Relaxed structures: Ge/Hg0.5Zn0.5S on Ge(110)

Each layer is strained to the substrate's lattice, and an alloy is one quasirandom cell.

A superlattice of the two layers (Ge64Hg16S32Zn16), relaxed in r2SCAN:
128
Lattice="7.9903 0 0 0 11.3 0 0 0 31.842" pbc="T T T"
Ge 5.992 4.293 0.855
Ge 5.978 9.937 0.912
Ge 1.997 9.983 0.908
Ge 4.009 0.069 1.002
Ge 7.961 0.063 0.995
Ge 4.048 5.788 1.012
Ge 7.921 5.806 1.045
Ge 1.984 4.495 1.085
Ge 7.975 1.639 2.902
Ge 4.002 1.652 2.907
Ge 4.001 7.308 2.95
Ge 1.99 3.047 3.032
Ge 5.992 3.077 2.971
Ge 7.974 7.306 2.984
Ge 1.991 8.712 2.981
Ge 5.988 8.721 3.012
Ge 0.004 0.232 4.918
Ge 3.99 0.238 4.925
Ge 3.991 5.863 4.932
Ge 1.997 4.448 5.024
Ge 5.992 4.458 4.983
Ge 0.002 5.864 4.96
Ge 1.999 10.115 4.975
Ge 5.99 10.134 4.993
Ge 0.005 1.641 6.922
Ge 3.998 1.634 6.945
Ge 0.004 7.304 6.937
Ge 3.999 7.296 6.919
Ge 2.003 3.046 7.014
Ge 5.994 3.047 6.976
Ge 2.005 8.711 6.972
Ge 5.994 8.712 6.981
Ge 0.005 0.229 8.914
Ge 0.005 5.885 8.921
Ge 4.005 5.883 8.911
Ge 4.006 0.23 8.952
Ge 2.004 4.479 8.992
Ge 6.001 4.472 8.968
Ge 2.005 10.121 8.97
Ge 6.002 10.114 8.991
Ge 0.007 1.655 10.893
Ge 4.006 1.662 10.938
Ge 0.01 7.279 10.916
Ge 4.005 7.3 10.893
Ge 2.004 3.065 10.991
Ge 6.005 3.069 10.979
Ge 2.003 8.7 10.965
Ge 6.007 8.7 10.998
Ge 0.009 0.244 12.87
Ge 4.004 0.28 12.945
Ge 0.011 5.877 12.908
Ge 4.002 5.882 12.864
Ge 2.019 10.164 12.935
Ge 2.019 4.466 13.011
Ge 5.99 4.477 12.999
Ge 5.989 10.163 12.981
Ge 0.009 1.645 14.838
Ge 3.999 7.27 14.838
Ge 2.074 2.925 14.949
Ge 5.942 2.931 14.93
Ge 0.016 7.32 14.856
Ge 2.028 8.676 14.881
Ge 5.982 8.658 14.934
Ge 4.015 1.435 15.093
Hg 7.972 5.702 16.724
Hg 7.909 0.095 16.769
Hg 4.008 5.768 16.807
S 2.091 9.764 16.896
Zn 4.024 11.131 16.935
S 2.003 4.02 16.966
S 5.991 3.991 16.967
S 5.887 9.646 17.04
S 4.008 0.848 19.047
Hg 2.051 2.454 18.998
S 7.851 6.968 18.998
Hg 2.034 8.247 19.042
Hg 5.965 2.489 19.051
Zn 5.964 8.288 19.059
S 0.003 0.983 19.189
S 4.147 6.842 19.165
S 2.128 4.147 20.924
Hg 7.927 5.425 21.016
Zn 4.024 5.486 21.045
S 5.989 9.65 20.985
S 5.828 3.994 21.119
S 1.998 9.779 21.109
Zn 4.029 10.961 21.055
Zn 7.951 10.96 21.07
S 3.99 6.984 22.839
S 7.853 1.158 22.852
Hg 2.05 2.472 22.863
Zn 5.951 2.503 22.913
Zn 2.027 8.301 22.899
Zn 5.959 8.293 22.9
S 4.139 1.018 22.966
S 7.989 7.123 22.951
S 5.963 3.867 24.79
S 2.115 9.657 24.786
S 1.981 3.989 24.915
Hg 3.997 5.531 24.93
Hg 7.928 5.488 24.897
S 5.844 9.504 24.917
Zn 4.028 10.962 24.884
Hg 7.922 10.986 24.944
S 4.01 0.839 26.909
Hg 2.078 2.474 26.947
Hg 5.939 2.529 26.92
S 7.859 7 26.946
Hg 2.046 8.315 26.939
Zn 5.962 8.317 26.932
S 7.988 1.017 27.113
S 4.148 6.869 27.096
S 2.146 4.161 28.837
Hg 7.957 5.399 28.932
S 5.992 9.646 28.873
Zn 4.027 10.962 28.929
S 5.84 4.011 28.991
Zn 4.026 5.484 28.961
S 1.994 9.769 29.041
Zn 7.952 10.969 28.995
S 4.093 1.174 30.78
S 7.874 1.21 30.8
S 3.993 6.992 30.832
Zn 5.962 2.652 30.897
S 7.986 7.088 30.946
Zn 2.02 8.41 30.94
Zn 5.965 8.424 30.877
Hg 2.015 2.819 31.096
